Relaxed crystal structures

Y4NiMnCr2O12 (P-1), relaxed in r2SCAN:
{"group": "P-1", "cell": {"a": 5.233, "b": 5.541, "c": 7.487, "alpha": 90.3, "beta": 90.25, "gamma": 90.17}, "sites": [["Y", "2i", 0.0178, 0.4261, 0.2472], ["Y", "2i", 0.4822, 0.9341, 0.2482], ["Ni", "1a", 0, 0, 0], ["Cr", "1b", 0, 0, 0.5], ["Mn", "1e", 0.5, 0.5, 0], ["Cr", "1h", 0.5, 0.5, 0.5], ["O", "2i", 0.1093, 0.9638, 0.7474], ["O", "2i", 0.2043, 0.686, 0.051], ["O", "2i", 0.1946, 0.6971, 0.4445], ["O", "2i", 0.3071, 0.1997, 0.4463], ["O", "2i", 0.3181, 0.2098, 0.0533], ["O", "2i", 0.3951, 0.4642, 0.7545]]}

Y2CuGe4O12 (P-1), relaxed in HSE06:
{"group": "P-1", "cell": {"a": 4.947, "b": 7.21, "c": 7.972, "alpha": 66.04, "beta": 86.67, "gamma": 76.83}, "sites": [["Y", "2i", 0.0429, 0.7706, 0.4501], ["Cu", "1a", 0, 0, 0], ["Ge", "2i", 0.4195, 0.3833, 0.7956], ["Ge", "2i", 0.4587, 0.1684, 0.2236], ["O", "2i", 0.2074, 0.4253, 0.6134], ["O", "2i", 0.2263, 0.0662, 0.3882], ["O", "2i", 0.2588, 0.7787, 0.1933], ["O", "2i", 0.2462, 0.0027, 0.7973], ["O", "2i", 0.2703, 0.3052, 0.011], ["O", "2i", 0.4253, 0.6531, 0.7126]]}
